Relaxed point defects in WMo3 (Fm-3m)

Each is one defect in a periodic cell, named by the atoms that it adds and removes. Nearby atoms may have rearranged, and its site needn't be the most stable one. Unless it was free, the lattice is the bulk crystal's, which may come from another functional.

One interstitial O atom (Mo48OW16), relaxed in LDA with the lattice free:
65
Lattice="-6.2855 6.2319 6.2319 -6.2855 -6.232 6.2319 6.2855 -6.2319 6.232" pbc="T T T"
Mo -1.564 1.54 1.561
W 0.021 -3.118 3.117
W -3.138 -0.013 3.117
Mo 0.01 -0.013 3.117
Mo -4.705 -4.68 4.682
Mo -1.521 -4.667 4.694
Mo 1.578 -4.674 4.688
Mo 4.681 -4.671 4.691
Mo -1.564 -1.566 4.672
Mo -1.564 1.54 4.672
Mo -4.706 4.653 4.682
W 0.021 -6.245 6.244
Mo -6.268 -3.141 6.22
W -3.147 -3.139 6.223
Mo 0.017 -3.117 6.245
W 3.139 -3.119 6.243
W -6.265 -0.013 6.221
Mo -3.151 -0.013 6.222
W -0.012 -0.013 6.227
Mo -6.268 3.115 6.22
W -3.147 3.113 6.223
Mo -4.707 -4.698 7.786
Mo -1.564 -4.69 7.796
Mo 1.578 -4.682 7.801
Mo -7.806 -1.591 7.771
Mo -4.707 -1.584 7.778
Mo -1.605 -1.587 7.775
Mo 1.58 -1.579 7.783
Mo -7.806 1.565 7.771
Mo -4.707 1.558 7.778
Mo -1.605 1.561 7.775
Mo -7.849 4.666 7.793
W -3.138 -6.245 9.349
Mo 0.01 -6.245 9.349
Mo -9.402 -3.139 9.349
W -6.265 -3.14 9.349
Mo -3.151 -3.14 9.349
W -0.012 -3.135 9.349
W -9.071 -0.013 9.349
Mo -6.193 -0.013 9.349
W -3.216 -0.013 9.349
Mo -0.338 -0.013 9.349
Mo -9.402 3.112 9.349
Mo -3.151 3.113 9.349
Mo -4.707 -7.792 10.911
Mo -1.564 -7.801 10.902
Mo 1.578 -7.808 10.896
Mo -4.707 -4.698 10.911
Mo -1.564 -4.69 10.902
Mo 1.578 -4.682 10.896
Mo -7.806 -1.591 10.926
Mo -4.707 -1.584 10.92
Mo -1.605 -1.587 10.923
Mo -3.116 -6.245 12.455
Mo -6.268 -3.141 12.477
W -3.147 -3.139 12.475
Mo -9.402 -0.013 12.474
Mo -3.151 -0.013 12.475
W -0.012 -0.013 12.471
Mo -4.706 -4.68 14.015
Mo -10.993 -1.561 14.018
Mo -7.849 -1.569 14.028
Mo -4.707 -1.576 14.033
O -4.703 -6.245 15.581
W -6.297 -3.123 15.581
